Relaxed structures from a DFT study of P on Ge's site at the 90° Shockley partial in Ge (Fd-3m)

They can include metastable forms and reference structures, such as a clean host or a free molecule. Learned potentials proposed many of the starting structures, and made any amorphous part.

The defect in the dipole's cell (Ge575P, charge +1), relaxed in r2SCAN:
576
Lattice="19.6782 -19.7375 0.0104 21.9969 19.7375 -0.0297 0 0 16.0607" pbc="T T T"
Ge 20.507 -16.852 0.015
Ge 22.788 -16.016 0.013
Ge 15.732 -13.57 0.012
Ge 22.696 -13.558 0.01
Ge 18.052 -12.74 0.013
Ge 24.975 -12.693 0.007
Ge 11.008 -10.296 0.016
Ge 18.02 -10.271 0.009
Ge 24.947 -10.251 0.003
Ge 20.343 -9.451 0.007
Ge 20.374 -6.988 0.008
Ge 27.266 -6.996 -0.005
Ge 15.732 -6.159 0.002
Ge 22.699 -6.163 0.003
Ge 29.575 -6.199 0.014
Ge 8.612 -6.144 0.009
Ge 29.611 -3.757 0.032
Ge 36.308 -3.786 0.002
Ge 15.835 -3.69 0.002
Ge 22.805 -3.701 0.003
Ge 3.828 -2.875 0.02
Ge 18.208 -2.879 0.001
Ge 25.138 -2.876 -0.006
Ge 18.523 -0.426 0.009
Ge 1.131 0.419 0.03
Ge 20.856 0.419 -0.011
Ge 35.52 2.802 0.018
Ge 7.673 2.918 -0.005
Ge 21.151 2.872 0
Ge 14.357 3.019 0.016
Ge 30.615 3.588 0.039
Ge 23.498 3.703 -0.001
Ge 37.824 3.698 -0.002
Ge 16.66 3.763 0.003
Ge 30.649 6.091 0.013
Ge 16.721 6.199 0.005
Ge 23.609 6.164 -0.002
Ge 32.998 6.934 -0.012
Ge 19.025 7.005 -0.003
Ge 25.95 6.975 0
Ge 25.982 9.444 -0.003
Ge 12.156 9.455 -0.015
Ge 19.048 9.453 -0.001
Ge 14.457 10.241 0.021
Ge 21.352 10.279 -0.008
Ge 28.315 10.26 0.009
Ge 14.428 12.673 0.047
Ge 21.319 12.736 -0.011
Ge 28.29 12.739 -0.005
Ge 16.707 13.502 0.006
Ge 23.621 13.564 -0.011
Ge 23.523 16.024 -0.014
Ge 18.892 16.848 0.009
Ge 31.93 -2.994 0.139
Ge 3.496 -0.412 0.082
Ge 7.95 0.45 0.072
Ge 13.926 0.641 0.274
Ge 32.466 -0.662 0.678
Ge 11.605 0.648 1.304
Ge 34.784 -0.67 1.736
Ge 11.043 3 1.841
Ge 12.198 -6.083 1.943
Ge 12.233 -3.577 1.875
Ge 24.341 0.408 1.937
Ge 8.72 7.073 1.937
Ge 17.052 -16.847 2.023
Ge 19.346 -16.01 2.024
Ge 19.236 -13.554 2.018
Ge 26.127 -13.522 1.999
Ge 14.505 -12.796 2.018
Ge 21.539 -12.73 2.015
Ge 14.502 -10.298 2.01
Ge 21.503 -10.273 2.011
Ge 28.383 -10.24 1.982
Ge 16.841 -9.464 2.019
Ge 30.7 -9.485 2.001
Ge 9.839 -9.437 2.025
Ge 23.807 -9.438 2.012
Ge 30.691 -7.06 2.009
Ge 16.875 -6.983 2.022
Ge 23.834 -6.986 2.01
Ge 9.844 -6.927 2.012
Ge 19.221 -6.17 2.017
Ge 26.144 -6.168 2.003
Ge 5.032 -3.688 2.034
Ge 19.328 -3.702 2.02
Ge 26.236 -3.715 2.004
P 35.204 -3.028 1.996
Ge 21.678 -2.874 2.009
Ge 28.548 -2.907 2.039
Ge 7.354 -2.827 2.043
Ge 14.679 -2.817 1.987
Ge 21.968 -0.419 1.99
Ge 28.809 -0.445 1.956
Ge 17.493 0.423 2.038
Ge 39.38 0.43 1.989
Ge 4.266 2.889 2.014
Ge 17.718 2.88 2.015
Ge 24.656 2.861 1.994
Ge 34.164 3.533 2
Ge 27.05 3.647 1.989
Ge 20.04 3.706 2.01
Ge 6.512 3.772 1.98
Ge 13.272 3.896 1.997
Ge 27.127 6.129 1.996
Ge 34.16 6.056 1.993
Ge 20.145 6.164 2.006
Ge 13.298 6.301 2.01
Ge 29.489 6.922 2.038
Ge 15.608 7.029 2.014
Ge 22.465 6.994 2.004
Ge 29.507 9.427 2.014
Ge 15.611 9.456 2.025
Ge 22.5 9.455 2.004
Ge 17.904 10.27 2.008
Ge 24.821 10.279 2.002
Ge 17.875 12.713 2.006
Ge 24.796 12.746 2
Ge 20.159 13.549 2
Ge 27.116 13.581 2.003
Ge 20.065 15.998 1.991
Ge 22.338 16.851 1.992
Ge 22.024 19.313 2.003
Ge 32.997 -6.291 2.102
Ge 15.178 -0.385 2.085
Ge 4.671 0.437 2.088
Ge 31.706 2.767 2.113
Ge 32.978 -3.854 2.157
Ge 7.085 -0.355 2.196
Ge 31.103 0.36 2.419
Ge 11.741 -0.357 3.608
Ge 35.779 0.328 3.843
Ge 11.13 -2.766 3.91
Ge 38.191 -0.432 3.936
Ge 27.666 0.384 3.937
Ge 9.887 3.853 3.861
Ge 9.871 6.276 3.921
Ge 20.516 -16.847 4.031
Ge 22.795 -16.007 4.032
Ge 15.724 -13.587 4.021
Ge 22.692 -13.557 4.023
Ge 18.047 -12.753 4.023
Ge 24.98 -12.726 4.016
Ge 11.007 -10.303 4.028
Ge 18.02 -10.285 4.021
Ge 24.941 -10.282 4.014
Ge 20.343 -9.461 4.019
Ge 27.234 -9.463 3.997
Ge 13.335 -9.429 4.009
Ge 20.376 -6.999 4.018
Ge 27.236 -7.036 4.007
Ge 13.351 -6.924 3.986
Ge 29.548 -6.304 4.013
Ge 22.696 -6.166 4.016
Ge 8.682 -6.056 4.031
Ge 15.714 -6.131 4.027
Ge 29.593 -3.898 4.007
Ge 36.31 -3.766 4.011
Ge 22.803 -3.709 4.012
Ge 15.789 -3.649 4.034
Ge 8.669 -3.534 4.024
Ge 3.799 -2.886 4.032
Ge 18.185 -2.863 4.029
Ge 25.126 -2.884 4.007
Ge 3.478 -0.421 4.037
Ge 25.351 -0.427 3.983
Ge 1.153 0.428 4.012
Ge 20.874 0.417 4.033
Ge 28.16 2.816 4.036
Ge 35.483 2.81 3.967
Ge 14.293 2.907 3.981
Ge 21.164 2.873 4.014
Ge 7.621 3.017 4.014
Ge 16.606 3.709 4.018
Ge 23.513 3.699 4.003
Ge 37.807 3.678 3.988
Ge 16.698 6.163 4.02
Ge 23.621 6.167 4.006
Ge 32.997 6.923 4.012
Ge 19.007 6.982 4.013
Ge 25.966 6.98 4.002
Ge 12.159 7.069 4.014
Ge 19.038 9.434 4.012
Ge 12.149 9.487 4.022
Ge 26.002 9.46 4.004
Ge 14.464 10.231 4.042
Ge 21.341 10.267 4.012
Ge 28.34 10.295 4.013
Ge 21.309 12.724 4.009
Ge 28.338 12.792 4.005
Ge 16.705 13.515 4.003
Ge 23.61 13.553 4.005
Ge 23.503 16.01 4
Ge 18.89 16.856 3.97
Ge 18.502 -0.41 4.086
Ge 14.035 0.445 4.064
Ge 30.643 6.081 4.08
Ge 14.444 12.651 4.085
Ge 31.824 -2.983 4.191
Ge 30.604 3.576 4.15
Ge 8.049 0.628 4.3
Ge 31.239 -0.636 4.724
Ge 10.359 0.639 5.342
Ge 28.918 -0.643 5.748
Ge 39.355 0.414 5.949
Ge 10.921 2.981 5.87
Ge 17.018 -16.861 6.033
Ge 19.322 -16.026 6.036
Ge 19.224 -13.566 6.035
Ge 26.122 -13.51 6.039
Ge 14.554 -12.742 6.028
Ge 21.53 -12.742 6.032
Ge 14.527 -10.263 6.014
Ge 21.493 -10.284 6.03
Ge 28.383 -10.26 6
Ge 23.797 -9.457 6.021
Ge 30.682 -9.465 6.038
Ge 9.837 -9.445 6.037
Ge 16.861 -9.447 6.026
Ge 16.891 -6.977 6.022
Ge 23.817 -7.009 6.023
Ge 30.675 -7.044 6.046
Ge 9.844 -6.938 6.034
Ge 19.234 -6.167 6.024
Ge 26.124 -6.205 6.016
Ge 12.192 -6.091 6.01
Ge 26.195 -3.769 6.013
Ge 5.014 -3.711 6.028
Ge 19.344 -3.705 6.023
Ge 12.22 -3.588 5.986
Ge 28.503 -3.023 5.996
Ge 21.691 -2.873 6.022
Ge 35.15 -2.907 6.02
Ge 7.316 -2.823 6.02
Ge 21.987 -0.42 6.034
Ge 34.887 -0.442 5.965
Ge 24.322 0.424 6.013
Ge 4.271 2.901 6.029
Ge 17.705 2.873 6.028
Ge 24.634 2.877 6.022
Ge 13.232 3.742 5.997
Ge 20.036 3.698 6.019
Ge 27.005 3.688 6.021
Ge 34.316 3.656 6.023
Ge 6.521 3.793 6.043
Ge 34.233 6.137 6.011
Ge 13.266 6.187 6.006
Ge 20.142 6.16 6.02
Ge 27.109 6.157 6.021
Ge 8.732 7.045 5.956
Ge 15.573 6.986 6.029
Ge 22.467 6.983 6.015
Ge 15.593 9.426 6.047
Ge 22.499 9.445 6.016
Ge 29.497 9.452 6.029
Ge 17.889 10.256 6.012
Ge 24.821 10.265 6.014
Ge 17.865 12.706 6.012
Ge 24.789 12.732 6.01
Ge 20.147 13.555 6.01
Ge 27.107 13.561 6.011
Ge 20.034 16.01 6
Ge 22.321 16.852 5.998
Ge 22.04 19.321 5.981
Ge 32.973 -6.273 6.093
Ge 14.634 -2.815 6.068
Ge 6.804 -0.385 6.13
Ge 4.501 0.433 6.069
Ge 17.322 0.428 6.095
Ge 31.988 2.808 6.14
Ge 29.463 6.963 6.053
Ge 32.948 -3.853 6.152
Ge 14.895 -0.347 6.203
Ge 32.611 0.398 6.441
Ge 10.228 -0.39 7.621
Ge 10.85 -2.803 7.917
Ge 27.949 0.346 7.852
Ge 36.044 0.385 7.934
Ge 9.889 3.841 7.912
Ge 20.504 -16.854 8.045
Ge 22.786 -16.017 8.044
Ge 15.737 -13.562 8.043
Ge 22.695 -13.559 8.04
Ge 18.055 -12.735 8.044
Ge 24.974 -12.693 8.037
Ge 11.01 -10.299 8.045
Ge 18.023 -10.268 8.04
Ge 24.946 -10.251 8.033
Ge 13.346 -9.455 8.024
Ge 20.345 -9.449 8.037
Ge 27.248 -9.434 8.008
Ge 13.378 -6.966 8.001
Ge 20.376 -6.986 8.037
Ge 27.267 -6.995 8.024
Ge 15.733 -6.159 8.032
Ge 22.701 -6.162 8.033
Ge 29.574 -6.193 8.048
Ge 8.612 -6.145 8.04
Ge 36.327 -3.797 8
Ge 8.525 -3.668 8.029
Ge 15.836 -3.689 8.033
Ge 22.811 -3.701 8.031
Ge 3.819 -2.877 8.047
Ge 18.209 -2.879 8.032
Ge 25.146 -2.877 8.02
Ge 18.523 -0.426 8.039
Ge 25.523 -0.432 7.957
Ge 38.345 -0.434 7.989
Ge 20.857 0.42 8.02
Ge 28.208 2.814 7.986
Ge 35.527 2.822 8.035
Ge 7.672 2.917 8.025
Ge 21.151 2.873 8.032
Ge 14.357 3.02 8.046
Ge 23.499 3.703 8.03
Ge 37.829 3.709 8.027
Ge 16.66 3.764 8.033
Ge 30.65 6.091 8.045
Ge 16.72 6.2 8.036
Ge 23.609 6.164 8.029
Ge 9.864 6.262 7.965
Ge 33 6.931 8.018
Ge 12.163 7.035 8.008
Ge 19.023 7.012 8.026
Ge 25.95 6.975 8.032
Ge 25.981 9.444 8.028
Ge 12.156 9.455 8.016
Ge 19.043 9.463 8.027
Ge 21.348 10.282 8.022
Ge 28.315 10.26 8.04
Ge 21.313 12.739 8.021
Ge 28.289 12.738 8.026
Ge 16.715 13.507 8.015
Ge 23.617 13.565 8.017
Ge 23.509 16.025 8.011
Ge 18.894 16.838 8.014
Ge 29.61 -3.748 8.055
Ge 3.493 -0.413 8.111
Ge 1.128 0.417 8.062
Ge 7.95 0.449 8.102
Ge 30.618 3.589 8.072
Ge 14.456 10.251 8.053
Ge 14.431 12.682 8.089
Ge 31.917 -2.981 8.188
Ge 13.926 0.642 8.305
Ge 32.482 -0.64 8.715
Ge 11.605 0.649 9.334
Ge 34.791 -0.628 9.756
Ge 12.234 -3.578 9.905
Ge 11.043 3.001 9.871
Ge 19.236 -13.556 10.048
Ge 26.123 -13.527 10.029
Ge 14.506 -12.794 10.049
Ge 21.538 -12.73 10.045
Ge 14.503 -10.297 10.041
Ge 21.503 -10.273 10.042
Ge 28.375 -10.25 10.012
Ge 16.842 -9.462 10.05
Ge 30.688 -9.498 10.031
Ge 23.806 -9.439 10.042
Ge 30.68 -7.08 10.038
Ge 23.834 -6.987 10.041
Ge 9.845 -6.929 10.042
Ge 19.223 -6.169 10.047
Ge 26.144 -6.169 10.033
Ge 12.198 -6.083 9.973
Ge 26.236 -3.716 10.035
Ge 35.217 -3.017 10.037
Ge 21.684 -2.874 10.038
Ge 14.679 -2.816 10.017
Ge 21.97 -0.419 10.02
Ge 28.807 -0.448 9.991
Ge 24.342 0.407 9.967
Ge 39.371 0.423 10.018
Ge 4.263 2.886 10.045
Ge 17.718 2.881 10.045
Ge 24.658 2.86 10.024
Ge 34.172 3.533 10.031
Ge 27.052 3.646 10.019
Ge 20.038 3.711 10.04
Ge 6.508 3.768 10.01
Ge 13.272 3.897 10.027
Ge 27.128 6.128 10.027
Ge 34.162 6.054 10.023
Ge 20.142 6.171 10.037
Ge 13.298 6.302 10.04
Ge 15.607 7.032 10.044
Ge 22.464 6.996 10.035
Ge 8.715 7.066 9.967
Ge 29.508 9.426 10.045
Ge 22.497 9.458 10.034
Ge 17.9 10.282 10.038
Ge 24.818 10.281 10.032
Ge 17.865 12.726 10.037
Ge 24.792 12.748 10.03
Ge 20.151 13.555 10.03
Ge 27.112 13.581 10.033
Ge 20.05 16.004 10.021
Ge 22.327 16.848 10.022
Ge 22.017 19.31 10.033
Ge 17.048 -16.851 10.053
Ge 19.342 -16.013 10.055
Ge 9.84 -9.44 10.056
Ge 16.877 -6.982 10.052
Ge 32.966 -6.284 10.132
Ge 5.022 -3.688 10.064
Ge 19.332 -3.702 10.05
Ge 28.547 -2.91 10.07
Ge 7.348 -2.827 10.073
Ge 15.179 -0.385 10.115
Ge 4.668 0.435 10.118
Ge 17.493 0.424 10.069
Ge 31.712 2.765 10.145
Ge 29.49 6.921 10.069
Ge 15.61 9.459 10.055
Ge 32.956 -3.862 10.19
Ge 7.082 -0.356 10.227
Ge 31.1 0.359 10.447
Ge 11.741 -0.357 11.638
Ge 11.129 -2.765 11.939
Ge 35.765 0.356 11.854
Ge 9.887 3.853 11.891
Ge 24.978 -12.728 12.047
Ge 24.938 -10.285 12.045
Ge 20.345 -9.46 12.05
Ge 27.23 -9.467 12.027
Ge 13.336 -9.43 12.039
Ge 20.378 -6.998 12.049
Ge 27.232 -7.04 12.039
Ge 13.352 -6.924 12.016
Ge 29.541 -6.309 12.04
Ge 22.698 -6.166 12.047
Ge 22.805 -3.709 12.044
Ge 25.128 -2.884 12.04
Ge 25.35 -0.427 12.015
Ge 38.176 -0.437 11.965
Ge 1.149 0.426 12.041
Ge 27.664 0.383 11.969
Ge 35.489 2.826 12.011
Ge 14.293 2.908 12.012
Ge 21.164 2.874 12.043
Ge 7.621 3.016 12.044
Ge 16.606 3.711 12.048
Ge 23.513 3.7 12.032
Ge 37.811 3.687 12.02
Ge 16.698 6.164 12.05
Ge 23.621 6.167 12.035
Ge 9.871 6.276 11.951
Ge 33 6.92 12.044
Ge 19.005 6.99 12.045
Ge 25.965 6.981 12.031
Ge 12.159 7.069 12.044
Ge 19.032 9.444 12.045
Ge 26.001 9.461 12.033
Ge 21.337 10.271 12.043
Ge 28.34 10.295 12.043
Ge 21.304 12.728 12.039
Ge 28.337 12.792 12.035
Ge 23.606 13.554 12.037
Ge 23.491 16.011 12.034
Ge 18.899 16.851 12.027
Ge 20.513 -16.85 12.062
Ge 22.792 -16.009 12.062
Ge 15.729 -13.582 12.051
Ge 22.69 -13.559 12.053
Ge 18.049 -12.749 12.053
Ge 11.008 -10.306 12.059
Ge 18.023 -10.283 12.051
Ge 8.682 -6.057 12.06
Ge 15.715 -6.131 12.057
Ge 29.569 -3.904 12.052
Ge 36.337 -3.774 12.079
Ge 15.791 -3.649 12.064
Ge 8.667 -3.535 12.052
Ge 3.791 -2.887 12.065
Ge 18.187 -2.864 12.058
Ge 3.475 -0.423 12.068
Ge 18.502 -0.41 12.116
Ge 14.036 0.446 12.094
Ge 20.875 0.418 12.062
Ge 28.162 2.814 12.067
Ge 30.645 6.08 12.112
Ge 12.15 9.487 12.05
Ge 14.464 10.239 12.07
Ge 14.447 12.66 12.102
Ge 16.714 13.523 12.054
Ge 31.795 -3.001 12.204
Ge 30.606 3.574 12.18
Ge 8.049 0.628 12.33
Ge 31.239 -0.651 12.75
Ge 10.359 0.639 13.372
Ge 28.919 -0.642 13.78
Ge 10.921 2.981 13.9
Ge 14.527 -10.264 14.045
Ge 28.382 -10.261 14.03
Ge 26.123 -6.204 14.047
Ge 12.192 -6.091 14.04
Ge 12.22 -3.588 14.014
Ge 28.495 -3.021 14.038
Ge 7.316 -2.823 14.049
Ge 34.894 -0.444 13.979
Ge 24.32 0.424 14.043
Ge 39.353 0.413 13.968
Ge 13.232 3.742 14.028
Ge 20.036 3.698 14.048
Ge 27.005 3.688 14.05
Ge 34.233 6.135 14.047
Ge 13.266 6.187 14.036
Ge 20.143 6.16 14.049
Ge 8.731 7.045 13.986
Ge 22.467 6.983 14.045
Ge 22.499 9.445 14.045
Ge 24.821 10.266 14.044
Ge 24.789 12.733 14.039
Ge 20.148 13.556 14.047
Ge 27.107 13.561 14.041
Ge 20.037 16.011 14.046
Ge 22.324 16.854 14.047
Ge 22.039 19.321 14.013
Ge 17.018 -16.862 14.063
Ge 19.322 -16.027 14.067
Ge 19.224 -13.567 14.065
Ge 26.122 -13.511 14.069
Ge 14.553 -12.743 14.058
Ge 21.529 -12.742 14.063
Ge 21.492 -10.285 14.061
Ge 23.796 -9.458 14.053
Ge 30.682 -9.466 14.066
Ge 9.837 -9.445 14.067
Ge 16.861 -9.448 14.056
Ge 16.891 -6.978 14.053
Ge 23.817 -7.01 14.055
Ge 30.674 -7.046 14.072
Ge 9.844 -6.938 14.064
Ge 32.973 -6.277 14.112
Ge 19.234 -6.167 14.055
Ge 26.189 -3.768 14.053
Ge 5.014 -3.71 14.058
Ge 19.343 -3.706 14.054
Ge 21.691 -2.873 14.052
Ge 35.149 -2.909 14.063
Ge 14.634 -2.815 14.097
Ge 21.985 -0.42 14.064
Ge 4.501 0.433 14.098
Ge 17.322 0.428 14.125
Ge 4.271 2.9 14.058
Ge 17.705 2.873 14.058
Ge 24.633 2.877 14.051
Ge 34.315 3.654 14.061
Ge 6.521 3.792 14.073
Ge 27.109 6.158 14.051
Ge 15.573 6.986 14.058
Ge 29.463 6.964 14.083
Ge 15.593 9.426 14.073
Ge 29.497 9.452 14.059
Ge 17.889 10.258 14.058
Ge 17.865 12.707 14.051
Ge 32.947 -3.857 14.157
Ge 6.804 -0.385 14.159
Ge 14.895 -0.347 14.233
Ge 31.988 2.801 14.173
Ge 32.62 0.388 14.464
Ge 10.229 -0.39 15.65
Ge 10.851 -2.803 15.946
Ge 27.946 0.347 15.879
Ge 9.889 3.841 15.942
Ge 27.249 -9.435 16.039
Ge 13.378 -6.966 16.031
Ge 25.52 -0.431 15.988
Ge 38.358 -0.427 16.02
Ge 36.049 0.354 15.961
Ge 28.204 2.815 16.016
Ge 9.864 6.263 15.995
Ge 12.163 7.034 16.039
Ge 13.345 -9.455 16.054
Ge 8.527 -3.668 16.058
